Relaxed structures: Cmc21 Ag2GeS3(100) on P63mc CdSe(10-10)

2 cells of Ag2GeS3(100) on 3 of CdSe(10-10), with [010] along [0001]; the film is strained by +1.0% and +0.8% in the plane and −1.1% along its normal. The learned potential PET-MAD placed the film on the substrate, for up to three pairs of terminations. DFT then relaxed up to 6 Å on each side of the interface, with the rest of the substrate held and the rest of the film rigid, and the same atoms of each slab alone.

The interface (32 Ag, 36 Cd, 16 Ge, 48 S and 36 Se atoms), relaxed in r2SCAN+rVV10:
168
Lattice="0 7.0487 0 -12.9854 0 0 0 0 57.6" pbc="T T F"
Se -10.822 4.154 7.096
Se -6.494 4.154 7.096
Se -2.165 4.154 7.096
Cd -10.818 6.536 7.933
Cd -6.49 6.536 7.933
Cd -2.161 6.536 7.933
Cd -8.657 3.524 8.444
Cd -4.328 3.524 8.444
Cd 0 3.524 8.444
Se -8.656 0.805 8.564
Se -4.327 0.805 8.564
Se 0.001 0.805 8.564
Se -8.658 4.354 10.998
Se -4.329 4.354 10.998
Se -0.001 4.354 10.998
Cd -8.656 7.003 11.083
Cd -4.328 7.003 11.083
Cd 0.001 7.003 11.083
Se -10.821 0.87 12.276
Se -6.493 0.87 12.276
Se -2.164 0.87 12.276
Cd -10.821 3.523 12.276
Cd -6.493 3.523 12.276
Cd -2.164 3.523 12.276
Se -10.821 4.394 14.775
Se -6.493 4.394 14.775
Se -2.164 4.394 14.775
Cd -10.821 7.047 14.775
Cd -6.493 7.047 14.775
Cd -2.164 7.047 14.775
Se -8.657 0.87 16.024
Se -4.329 0.87 16.024
Se 0 0.87 16.024
Cd -8.657 3.523 16.024
Cd -4.329 3.523 16.024
Cd 0 3.523 16.024
Se -8.657 4.394 18.523
Se -4.329 4.394 18.523
Se 0 4.394 18.523
Cd -8.657 7.047 18.523
Cd -4.329 7.047 18.523
Cd 0 7.047 18.523
Se -10.821 0.87 19.773
Se -6.493 0.87 19.773
Se -2.164 0.87 19.773
Cd -10.821 3.523 19.773
Cd -6.493 3.523 19.773
Cd -2.164 3.523 19.773
Se -10.821 4.394 22.272
Se -6.493 4.394 22.272
Se -2.164 4.394 22.272
Cd -10.821 7.047 22.272
Cd -6.493 7.047 22.272
Cd -2.164 7.047 22.272
Se -8.647 0.892 23.485
Se -4.338 0.9 23.475
Cd -8.666 3.53 23.473
Cd -4.318 3.532 23.468
Se -12.982 0.802 23.568
Cd -0.004 3.473 23.554
Se -8.779 4.515 25.932
Se -4.202 4.573 25.903
Cd -8.56 0.188 26.024
Cd -4.414 0.229 26.027
Cd -0.037 6.83 26.049
Se -12.982 4.146 26.15
Cd -6.471 3.538 26.502
Cd -10.718 3.072 27.083
Cd -2.276 3.178 27.139
Se -10.809 0.498 27.319
Se -2.192 0.599 27.314
Se -6.486 1.137 27.369
Ag -9.437 6.179 29.151
S -3.668 3.442 29.438
S -6.986 5.607 29.389
S -0.23 5.794 29.412
Ag -2.761 5.855 29.377
Ag -6.214 3.199 29.477
S -10.003 3.541 29.594
Ag -12.439 3.558 30.082
S -4.078 0.101 31.118
S -0.814 1.905 31.246
Ge -3.151 2.208 31.188
Ge -6.438 6.726 31.165
S -10.529 0.09 31.325
S -7.316 1.804 31.274
Ge -9.636 2.178 31.276
Ge -12.87 6.851 31.253
Ag -2.999 5.655 32.887
Ag -6.147 3.33 32.951
Ag -9.333 5.599 32.997
S -10.14 3.216 33.124
S -3.634 3.2 33.062
Ag -12.658 3.471 33.067
S -6.826 5.758 33.074
S -0.475 5.853 33.095
S -6.928 2.318 35.2
S -0.436 2.318 35.2
S -10.169 6.659 35.196
S -3.676 6.659 35.196
Ag -9.444 2.012 35.271
Ag -2.951 2.012 35.271
Ag -12.681 6.966 35.274
Ag -6.188 6.966 35.274
Ge -12.899 3.365 37.032
Ge -6.406 3.365 37.032
S -10.557 3.515 37.031
S -4.065 3.515 37.031
S -7.309 5.465 37.034
S -0.816 5.465 37.034
Ge -9.652 5.614 37.032
Ge -3.16 5.614 37.032
Ag -9.441 2.009 38.789
Ag -2.948 2.009 38.789
Ag -12.687 6.971 38.792
Ag -6.194 6.971 38.792
S -6.93 2.322 38.867
S -0.437 2.322 38.867
S -10.175 6.659 38.865
S -3.683 6.659 38.865
S -10.169 3.134 40.984
S -3.676 3.134 40.984
S -6.928 5.843 40.988
S -0.436 5.843 40.988
Ag -12.681 3.442 41.063
Ag -6.188 3.442 41.063
Ag -9.444 5.537 41.06
Ag -2.951 5.537 41.06
S -7.309 1.941 42.823
S -0.816 1.941 42.823
Ge -9.652 2.089 42.82
Ge -3.16 2.089 42.82
Ge -12.899 6.889 42.821
Ge -6.406 6.889 42.821
S -10.557 7.039 42.819
S -4.065 7.039 42.819
Ag -12.687 3.447 44.581
Ag -6.194 3.447 44.581
Ag -9.441 5.533 44.577
Ag -2.948 5.533 44.577
S -10.175 3.134 44.654
S -3.683 3.134 44.654
S -6.93 5.846 44.656
S -0.437 5.846 44.656
Ag -9.437 1.946 46.81
Ag -2.944 1.946 46.81
S -6.951 2.354 46.792
S -0.458 2.354 46.792
S -10.195 6.622 46.789
S -3.702 6.622 46.789
Ag -12.68 7.027 46.82
Ag -6.187 7.027 46.82
Ge -12.911 3.381 48.645
Ge -6.418 3.381 48.645
S -10.571 3.499 48.584
S -4.079 3.499 48.584
S -7.327 5.476 48.586
S -0.834 5.476 48.586
Ge -9.666 5.597 48.647
Ge -3.173 5.597 48.647
Ag -12.479 0.231 49.857
Ag -5.986 0.231 49.857
Ag -9.232 1.698 49.854
Ag -2.739 1.698 49.854
S -6.943 2.414 50.511
S -0.45 2.414 50.511
S -10.192 6.563 50.512
S -3.7 6.563 50.512

The strained slab of Cmc21 Ag2GeS3(100) alone (32 Ag, 16 Ge and 48 S atoms), relaxed in r2SCAN+rVV10:
96
Lattice="0 7.0487 0 -12.9854 0 0 0 0 34.56" pbc="T T F"
S -3.691 3.048 6.693
S -10.192 3.051 6.695
S -6.942 5.94 6.694
S -0.44 5.947 6.693
Ag -12.471 3.763 7.381
Ag -5.965 3.767 7.374
Ag -9.218 5.226 7.378
Ag -2.711 5.219 7.373
S -7.317 1.963 8.603
S -0.825 1.963 8.616
Ge -9.67 2.079 8.557
Ge -3.177 2.076 8.559
Ge -12.914 6.914 8.561
Ge -6.422 6.913 8.557
S -10.562 7.029 8.614
S -4.069 7.026 8.601
S -10.197 3.112 10.414
S -3.709 3.11 10.414
Ag -12.693 3.495 10.402
Ag -6.209 3.488 10.394
Ag -9.441 5.498 10.398
Ag -2.959 5.499 10.392
S -6.946 5.882 10.416
S -0.461 5.882 10.417
Ag -9.445 2.02 12.628
Ag -2.953 2.02 12.628
S -6.93 2.326 12.556
S -0.437 2.326 12.556
S -10.17 6.666 12.552
S -3.678 6.666 12.552
Ag -12.682 6.974 12.631
Ag -6.189 6.974 12.631
Ge -12.9 3.372 14.388
Ge -6.407 3.372 14.388
S -10.559 3.522 14.387
S -4.066 3.522 14.387
S -7.31 5.473 14.39
S -0.818 5.473 14.39
Ge -9.654 5.622 14.388
Ge -3.161 5.622 14.388
Ag -9.442 2.016 16.145
Ag -2.95 2.016 16.145
Ag -12.688 6.979 16.148
Ag -6.195 6.979 16.148
S -6.931 2.33 16.223
S -0.438 2.33 16.223
S -10.177 6.666 16.221
S -3.684 6.666 16.221
S -10.17 3.142 18.341
S -3.678 3.142 18.341
S -6.93 5.85 18.345
S -0.437 5.85 18.345
Ag -12.682 3.45 18.419
Ag -6.189 3.45 18.419
Ag -9.445 5.544 18.416
Ag -2.953 5.544 18.416
S -7.31 1.949 20.179
S -0.818 1.949 20.179
Ge -9.654 2.097 20.176
Ge -3.161 2.097 20.176
Ge -12.9 6.897 20.177
Ge -6.407 6.897 20.177
S -10.559 7.047 20.175
S -4.066 7.047 20.175
Ag -12.688 3.454 21.937
Ag -6.195 3.454 21.937
Ag -9.442 5.541 21.933
Ag -2.95 5.541 21.933
S -10.177 3.142 22.01
S -3.684 3.142 22.01
S -6.931 5.854 22.012
S -0.438 5.854 22.012
S -6.952 2.362 24.148
S -0.459 2.362 24.148
S -10.196 6.63 24.145
S -3.703 6.63 24.145
Ag -9.438 1.954 24.166
Ag -2.946 1.954 24.166
Ag -12.681 7.035 24.177
Ag -6.188 7.035 24.177
S -10.572 3.507 25.94
S -4.08 3.507 25.94
S -7.328 5.484 25.942
S -0.835 5.484 25.942
Ge -12.912 3.388 26.002
Ge -6.42 3.388 26.002
Ge -9.667 5.605 26.003
Ge -3.175 5.605 26.003
Ag -12.48 0.239 27.213
Ag -5.987 0.239 27.213
Ag -9.233 1.706 27.21
Ag -2.74 1.706 27.21
S -6.944 2.422 27.867
S -0.452 2.422 27.867
S -10.194 6.571 27.869
S -3.701 6.571 27.869
